Relaxed crystal structures

Cu3AlP2 (R-3m), relaxed in r2SCAN+rVV10:
{"group": "R-3m", "cell": {"a": 3.714, "c": 21.791}, "sites": [["Cu", "3a", 0, 0, 0], ["Cu", "6c", 0, 0, 0.2733], ["Al", "3b", 0, 0, 0.5], ["P", "6c", 0, 0, 0.1022]]}

Cu3AlP2 (I-42d), relaxed in r2SCAN+rVV10:
{"group": "I-42d", "cell": {"a": 5.555, "c": 11.003}, "sites": [["Al", "4a", 0, 0, 0], ["Cu", "4b", 0, 0, 0.5], ["Cu", "8c", 0, 0, 0.2536], ["P", "8d", 0.2459, 0.25, 0.125]]}

Cu3AlP2 (P42/mcm), relaxed in r2SCAN+rVV10:
{"group": "P4_2/mcm", "cell": {"a": 5.479, "c": 5.641}, "sites": [["Al", "2b", 0, 0, 0.25], ["Cu", "2d", 0.5, 0.5, 0.25], ["Cu", "4e", 0, 0.5, 0.25], ["P", "4i", 0.2492, 0.2492, 0]]}

Cu3AlP2 (R3m), relaxed in r2SCAN+rVV10:
{"group": "R3m", "cell": {"a": 3.803, "c": 22.936}, "sites": [["P", "3a", 0, 0, 0], ["Al", "3a", 0, 0, 0.0996], ["P", "3a", 0, 0, 0.8088], ["Cu", "3a", 0, 0, 0.9059], ["Cu", "3a", 0, 0, 0.5229], ["Cu", "3a", 0, 0, 0.3092]]}

Cu3AlP2 (Pmm2), relaxed in r2SCAN+rVV10:
{"group": "Pmm2", "cell": {"a": 3.841, "b": 3.839, "c": 74.924}, "sites": [["P", "1b", 0, 0.5, 0], ["P", "1c", 0.5, 0, 0.0369], ["P", "1b", 0, 0.5, 0.0736], ["P", "1c", 0.5, 0, 0.1104], ["P", "1b", 0, 0.5, 0.1471], ["P", "1c", 0.5, 0, 0.1839], ["P", "1b", 0, 0.5, 0.2206], ["P", "1c", 0.5, 0, 0.2574], ["P", "1b", 0, 0.5, 0.2941], ["P", "1c", 0.5, 0, 0.3309], ["P", "1b", 0, 0.5, 0.3676], ["P", "1c", 0.5, 0, 0.4044], ["P", "1b", 0, 0.5, 0.4414], ["P", "1c", 0.5, 0, 0.478], ["P", "1b", 0, 0.5, 0.514], ["P", "1c", 0.5, 0, 0.5502], ["P", "1b", 0, 0.5, 0.5864], ["P", "1c", 0.5, 0, 0.6226], ["P", "1b", 0, 0.5, 0.6588], ["P", "1c", 0.5, 0, 0.695], ["P", "1b", 0, 0.5, 0.7312], ["P", "1c", 0.5, 0, 0.7674], ["P", "1b", 0, 0.5, 0.8037], ["P", "1c", 0.5, 0, 0.8401], ["Al", "1a", 0, 0, 0.0188], ["Al", "1d", 0.5, 0.5, 0.0553], ["Al", "1a", 0, 0, 0.092], ["Al", "1d", 0.5, 0.5, 0.1288], ["Al", "1a", 0, 0, 0.1655], ["Al", "1d", 0.5, 0.5, 0.2023], ["Al", "1a", 0, 0, 0.239], ["Al", "1d", 0.5, 0.5, 0.2758], ["Al", "1a", 0, 0, 0.3125], ["Al", "1d", 0.5, 0.5, 0.3493], ["Al", "1a", 0, 0, 0.386], ["Al", "1d", 0.5, 0.5, 0.4226], ["Cu", "1a", 0, 0, 0.4586], ["Cu", "1d", 0.5, 0.5, 0.4602], ["Cu", "1a", 0, 0, 0.4953], ["Cu", "1d", 0.5, 0.5, 0.4961], ["Cu", "1a", 0, 0, 0.5321], ["Cu", "1d", 0.5, 0.5, 0.5321], ["Cu", "1a", 0, 0, 0.5683], ["Cu", "1d", 0.5, 0.5, 0.5683], ["Cu", "1a", 0, 0, 0.6045], ["Cu", "1d", 0.5, 0.5, 0.6045], ["Cu", "1a", 0, 0, 0.6407], ["Cu", "1d", 0.5, 0.5, 0.6407], ["Cu", "1a", 0, 0, 0.677], ["Cu", "1d", 0.5, 0.5, 0.6769], ["Cu", "1a", 0, 0, 0.7131], ["Cu", "1d", 0.5, 0.5, 0.7131], ["Cu", "1a", 0, 0, 0.7494], ["Cu", "1d", 0.5, 0.5, 0.7494], ["Cu", "1a", 0, 0, 0.7855], ["Cu", "1d", 0.5, 0.5, 0.7856], ["Cu", "1a", 0, 0, 0.8218], ["Cu", "1d", 0.5, 0.5, 0.8218], ["Cu", "1a", 0, 0, 0.8573], ["Cu", "1d", 0.5, 0.5, 0.8573], ["Cu", "1b", 0, 0.5, 0.879], ["Cu", "1c", 0.5, 0, 0.8786], ["Cu", "1a", 0, 0, 0.8994], ["Cu", "1d", 0.5, 0.5, 0.8994], ["Cu", "1b", 0, 0.5, 0.9202], ["Cu", "1c", 0.5, 0, 0.9199], ["Cu", "1a", 0, 0, 0.9409], ["Cu", "1d", 0.5, 0.5, 0.9407], ["Cu", "1b", 0, 0.5, 0.9617], ["Cu", "1c", 0.5, 0, 0.9612], ["Cu", "1a", 0, 0, 0.9825], ["Cu", "1d", 0.5, 0.5, 0.9834]]}

Cu3AlP2 (P3m1), relaxed in r2SCAN+rVV10:
{"group": "P3m1", "cell": {"a": 3.881, "c": 91.666}, "sites": [["P", "1a", 0, 0, 0], ["P", "1b", "1/3", "2/3", 0.0342], ["P", "1c", "2/3", "1/3", 0.0687], ["P", "1a", 0, 0, 0.103], ["P", "1b", "1/3", "2/3", 0.1374], ["P", "1c", "2/3", "1/3", 0.1718], ["P", "1b", "1/3", "2/3", 0.2063], ["P", "1c", "2/3", "1/3", 0.2409], ["P", "1a", 0, 0, 0.2752], ["P", "1b", "1/3", "2/3", 0.3096], ["P", "1c", "2/3", "1/3", 0.344], ["P", "1a", 0, 0, 0.3783], ["P", "1b", "1/3", "2/3", 0.4138], ["P", "1c", "2/3", "1/3", 0.4496], ["P", "1a", 0, 0, 0.4831], ["P", "1b", "1/3", "2/3", 0.5168], ["P", "1c", "2/3", "1/3", 0.5507], ["P", "1a", 0, 0, 0.5846], ["P", "1b", "1/3", "2/3", 0.6184], ["P", "1c", "2/3", "1/3", 0.6523], ["P", "1a", 0, 0, 0.6861], ["P", "1b", "1/3", "2/3", 0.7199], ["P", "1c", "2/3", "1/3", 0.7538], ["P", "1a", 0, 0, 0.7876], ["P", "1b", "1/3", "2/3", 0.8214], ["P", "1c", "2/3", "1/3", 0.8562], ["Al", "1c", "2/3", "1/3", 0.9903], ["Al", "1a", 0, 0, 0.0258], ["Al", "1b", "1/3", "2/3", 0.0601], ["Al", "1c", "2/3", "1/3", 0.0945], ["Al", "1a", 0, 0, 0.1289], ["Al", "1b", "1/3", "2/3", 0.1632], ["Al", "1c", "2/3", "1/3", 0.1977], ["Al", "1b", "1/3", "2/3", 0.2322], ["Al", "1c", "2/3", "1/3", 0.2667], ["Al", "1a", 0, 0, 0.301], ["Al", "1b", "1/3", "2/3", 0.3354], ["Al", "1c", "2/3", "1/3", 0.3698], ["Al", "1a", 0, 0, 0.404], ["Cu", "1c", "2/3", "1/3", 0.4247], ["Cu", "1b", "1/3", "2/3", 0.44], ["Cu", "1a", 0, 0, 0.4569], ["Cu", "1c", "2/3", "1/3", 0.4749], ["Cu", "1b", "1/3", "2/3", 0.4912], ["Cu", "1a", 0, 0, 0.5087], ["Cu", "1c", "2/3", "1/3", 0.5251], ["Cu", "1b", "1/3", "2/3", 0.5425], ["Cu", "1a", 0, 0, 0.5589], ["Cu", "1c", "2/3", "1/3", 0.5762], ["Cu", "1b", "1/3", "2/3", 0.5928], ["Cu", "1a", 0, 0, 0.6102], ["Cu", "1c", "2/3", "1/3", 0.6267], ["Cu", "1b", "1/3", "2/3", 0.644], ["Cu", "1a", 0, 0, 0.6605], ["Cu", "1c", "2/3", "1/3", 0.6778], ["Cu", "1b", "1/3", "2/3", 0.6944], ["Cu", "1a", 0, 0, 0.7117], ["Cu", "1c", "2/3", "1/3", 0.7282], ["Cu", "1b", "1/3", "2/3", 0.7456], ["Cu", "1a", 0, 0, 0.762], ["Cu", "1c", "2/3", "1/3", 0.7794], ["Cu", "1b", "1/3", "2/3", 0.7959], ["Cu", "1a", 0, 0, 0.8133], ["Cu", "1c", "2/3", "1/3", 0.83], ["Cu", "1b", "1/3", "2/3", 0.8465], ["Cu", "1a", 0, 0, 0.8632], ["Cu", "1b", "1/3", "2/3", 0.8744], ["Cu", "1c", "2/3", "1/3", 0.8829], ["Cu", "1a", 0, 0, 0.8919], ["Cu", "1b", "1/3", "2/3", 0.9014], ["Cu", "1c", "2/3", "1/3", 0.9102], ["Cu", "1a", 0, 0, 0.9193], ["Cu", "1b", "1/3", "2/3", 0.9287], ["Cu", "1c", "2/3", "1/3", 0.9371], ["Cu", "1a", 0, 0, 0.9468], ["Cu", "1b", "1/3", "2/3", 0.9563], ["Cu", "1c", "2/3", "1/3", 0.9638], ["Cu", "1a", 0, 0, 0.9742]]}

Cu3AlP2 (Pna21), relaxed in r2SCAN+rVV10:
{"group": "Pna2_1", "cell": {"a": 6.811, "b": 7.917, "c": 6.698}, "sites": [["Al", "4a", 0.0717, 0.1314, 0], ["Cu", "4a", 0.0913, 0.6064, 0.0178], ["P", "4a", 0.0866, 0.1231, 0.3482], ["P", "4a", 0.0904, 0.6191, 0.3551], ["Cu", "4a", 0.7542, 0.1306, 0.3985], ["Cu", "4a", 0.7538, 0.6302, 0.317]]}

Cu3AlP2 (Pmm2), relaxed in r2SCAN+rVV10:
{"group": "Pmm2", "cell": {"a": 3.835, "b": 3.833, "c": 80.92}, "sites": [["P", "1b", 0, 0.5, 0], ["P", "1c", 0.5, 0, 0.0345], ["P", "1b", 0, 0.5, 0.0686], ["P", "1c", 0.5, 0, 0.1027], ["P", "1b", 0, 0.5, 0.1368], ["P", "1c", 0.5, 0, 0.1709], ["P", "1b", 0, 0.5, 0.2049], ["P", "1c", 0.5, 0, 0.239], ["P", "1b", 0, 0.5, 0.2731], ["P", "1c", 0.5, 0, 0.3072], ["P", "1b", 0, 0.5, 0.3413], ["P", "1c", 0.5, 0, 0.3754], ["P", "1b", 0, 0.5, 0.4097], ["P", "1c", 0.5, 0, 0.4436], ["P", "1b", 0, 0.5, 0.4771], ["P", "1c", 0.5, 0, 0.5106], ["P", "1b", 0, 0.5, 0.5442], ["P", "1c", 0.5, 0, 0.5778], ["P", "1b", 0, 0.5, 0.6114], ["P", "1c", 0.5, 0, 0.645], ["P", "1b", 0, 0.5, 0.6786], ["P", "1c", 0.5, 0, 0.7122], ["P", "1b", 0, 0.5, 0.7457], ["P", "1c", 0.5, 0, 0.7793], ["P", "1b", 0, 0.5, 0.813], ["P", "1c", 0.5, 0, 0.8467], ["Al", "1a", 0, 0, 0.0176], ["Al", "1d", 0.5, 0.5, 0.0516], ["Al", "1a", 0, 0, 0.0857], ["Al", "1d", 0.5, 0.5, 0.1198], ["Al", "1a", 0, 0, 0.1539], ["Al", "1d", 0.5, 0.5, 0.188], ["Al", "1a", 0, 0, 0.2221], ["Al", "1d", 0.5, 0.5, 0.2561], ["Al", "1a", 0, 0, 0.2902], ["Al", "1d", 0.5, 0.5, 0.3243], ["Al", "1a", 0, 0, 0.3584], ["Al", "1d", 0.5, 0.5, 0.3923], ["Al", "1d", 0.5, 0.5, 0.9808], ["Cu", "1a", 0, 0, 0.4256], ["Cu", "1d", 0.5, 0.5, 0.4272], ["Cu", "1a", 0, 0, 0.4597], ["Cu", "1d", 0.5, 0.5, 0.4605], ["Cu", "1a", 0, 0, 0.4939], ["Cu", "1d", 0.5, 0.5, 0.4938], ["Cu", "1a", 0, 0, 0.5274], ["Cu", "1d", 0.5, 0.5, 0.5274], ["Cu", "1a", 0, 0, 0.561], ["Cu", "1d", 0.5, 0.5, 0.561], ["Cu", "1a", 0, 0, 0.5946], ["Cu", "1d", 0.5, 0.5, 0.5946], ["Cu", "1a", 0, 0, 0.6282], ["Cu", "1d", 0.5, 0.5, 0.6282], ["Cu", "1a", 0, 0, 0.6617], ["Cu", "1d", 0.5, 0.5, 0.6618], ["Cu", "1a", 0, 0, 0.6954], ["Cu", "1d", 0.5, 0.5, 0.6953], ["Cu", "1a", 0, 0, 0.7289], ["Cu", "1d", 0.5, 0.5, 0.729], ["Cu", "1a", 0, 0, 0.7626], ["Cu", "1d", 0.5, 0.5, 0.7625], ["Cu", "1a", 0, 0, 0.7961], ["Cu", "1d", 0.5, 0.5, 0.7961], ["Cu", "1a", 0, 0, 0.8297], ["Cu", "1d", 0.5, 0.5, 0.8297], ["Cu", "1a", 0, 0, 0.8627], ["Cu", "1d", 0.5, 0.5, 0.8627], ["Cu", "1b", 0, 0.5, 0.8827], ["Cu", "1c", 0.5, 0, 0.8825], ["Cu", "1a", 0, 0, 0.9018], ["Cu", "1d", 0.5, 0.5, 0.9018], ["Cu", "1b", 0, 0.5, 0.921], ["Cu", "1c", 0.5, 0, 0.9211], ["Cu", "1a", 0, 0, 0.9402], ["Cu", "1d", 0.5, 0.5, 0.9402], ["Cu", "1b", 0, 0.5, 0.9592], ["Cu", "1c", 0.5, 0, 0.9605], ["Cu", "1a", 0, 0, 0.9801]]}

Cu3AlP2 (R3m), relaxed in r2SCAN+rVV10:
{"group": "R3m", "cell": {"a": 3.917, "c": 83.306}, "sites": [["Cu", "3a", 0, 0, 0], ["Cu", "3a", 0, 0, 0.0299], ["Cu", "3a", 0, 0, 0.0592], ["Cu", "3a", 0, 0, 0.0892], ["Cu", "3a", 0, 0, 0.1443], ["Cu", "3a", 0, 0, 0.3731], ["Cu", "3a", 0, 0, 0.4046], ["Cu", "3a", 0, 0, 0.4591], ["Cu", "3a", 0, 0, 0.6838], ["Cu", "3a", 0, 0, 0.7156], ["Cu", "3a", 0, 0, 0.7746], ["Cu", "3a", 0, 0, 0.8235], ["Al", "3a", 0, 0, 0.2601], ["Al", "3a", 0, 0, 0.5178], ["Al", "3a", 0, 0, 0.6311], ["Al", "3a", 0, 0, 0.8892], ["P", "3a", 0, 0, 0.1164], ["P", "3a", 0, 0, 0.2314], ["P", "3a", 0, 0, 0.3442], ["P", "3a", 0, 0, 0.4889], ["P", "3a", 0, 0, 0.6023], ["P", "3a", 0, 0, 0.745], ["P", "3a", 0, 0, 0.8603], ["P", "3a", 0, 0, 0.9732]]}

Cu3AlP2 (P3m1), no spin, relaxed in r2SCAN+rVV10:
{"group": "P3m1", "cell": {"a": 3.893, "c": 91.61}, "sites": [["P", "1a", 0, 0, 0], ["P", "1c", "2/3", "1/3", 0.0339], ["P", "1b", "1/3", "2/3", 0.1782], ["P", "1a", 0, 0, 0.2127], ["P", "1c", "2/3", "1/3", 0.2466], ["P", "1b", "1/3", "2/3", 0.2803], ["P", "1a", 0, 0, 0.3141], ["P", "1c", "2/3", "1/3", 0.3479], ["P", "1b", "1/3", "2/3", 0.3817], ["P", "1a", 0, 0, 0.4155], ["P", "1c", "2/3", "1/3", 0.4494], ["P", "1b", "1/3", "2/3", 0.483], ["P", "1a", 0, 0, 0.5167], ["P", "1c", "2/3", "1/3", 0.5528], ["P", "1b", "1/3", "2/3", 0.5877], ["P", "1a", 0, 0, 0.6221], ["P", "1c", "2/3", "1/3", 0.6564], ["P", "1b", "1/3", "2/3", 0.6908], ["P", "1a", 0, 0, 0.7251], ["P", "1c", "2/3", "1/3", 0.7595], ["P", "1b", "1/3", "2/3", 0.7938], ["P", "1a", 0, 0, 0.8282], ["P", "1c", "2/3", "1/3", 0.8626], ["P", "1b", "1/3", "2/3", 0.8969], ["P", "1c", "2/3", "1/3", 0.9313], ["P", "1b", "1/3", "2/3", 0.9658], ["Al", "1c", "2/3", "1/3", 0.579], ["Al", "1b", "1/3", "2/3", 0.6137], ["Al", "1a", 0, 0, 0.648], ["Al", "1c", "2/3", "1/3", 0.6824], ["Al", "1b", "1/3", "2/3", 0.7167], ["Al", "1a", 0, 0, 0.7511], ["Al", "1c", "2/3", "1/3", 0.7854], ["Al", "1b", "1/3", "2/3", 0.8198], ["Al", "1a", 0, 0, 0.8541], ["Al", "1c", "2/3", "1/3", 0.8885], ["Al", "1b", "1/3", "2/3", 0.9229], ["Al", "1c", "2/3", "1/3", 0.9574], ["Al", "1b", "1/3", "2/3", 0.9918], ["Cu", "1a", 0, 0, 0.0244], ["Cu", "1b", "1/3", "2/3", 0.0403], ["Cu", "1a", 0, 0, 0.0518], ["Cu", "1c", "2/3", "1/3", 0.0603], ["Cu", "1b", "1/3", "2/3", 0.0692], ["Cu", "1a", 0, 0, 0.0788], ["Cu", "1c", "2/3", "1/3", 0.0876], ["Cu", "1b", "1/3", "2/3", 0.0967], ["Cu", "1a", 0, 0, 0.1059], ["Cu", "1c", "2/3", "1/3", 0.1149], ["Cu", "1b", "1/3", "2/3", 0.124], ["Cu", "1a", 0, 0, 0.1329], ["Cu", "1c", "2/3", "1/3", 0.1423], ["Cu", "1b", "1/3", "2/3", 0.1514], ["Cu", "1a", 0, 0, 0.1598], ["Cu", "1c", "2/3", "1/3", 0.1709], ["Cu", "1a", 0, 0, 0.1876], ["Cu", "1b", "1/3", "2/3", 0.2045], ["Cu", "1c", "2/3", "1/3", 0.2209], ["Cu", "1a", 0, 0, 0.2383], ["Cu", "1b", "1/3", "2/3", 0.2547], ["Cu", "1c", "2/3", "1/3", 0.2721], ["Cu", "1a", 0, 0, 0.2885], ["Cu", "1b", "1/3", "2/3", 0.306], ["Cu", "1c", "2/3", "1/3", 0.3223], ["Cu", "1a", 0, 0, 0.3397], ["Cu", "1b", "1/3", "2/3", 0.3561], ["Cu", "1c", "2/3", "1/3", 0.3735], ["Cu", "1a", 0, 0, 0.39], ["Cu", "1b", "1/3", "2/3", 0.4073], ["Cu", "1c", "2/3", "1/3", 0.4237], ["Cu", "1a", 0, 0, 0.4411], ["Cu", "1b", "1/3", "2/3", 0.4574], ["Cu", "1c", "2/3", "1/3", 0.475], ["Cu", "1a", 0, 0, 0.4914], ["Cu", "1b", "1/3", "2/3", 0.5088], ["Cu", "1c", "2/3", "1/3", 0.5254], ["Cu", "1a", 0, 0, 0.542], ["Cu", "1b", "1/3", "2/3", 0.5533]]}
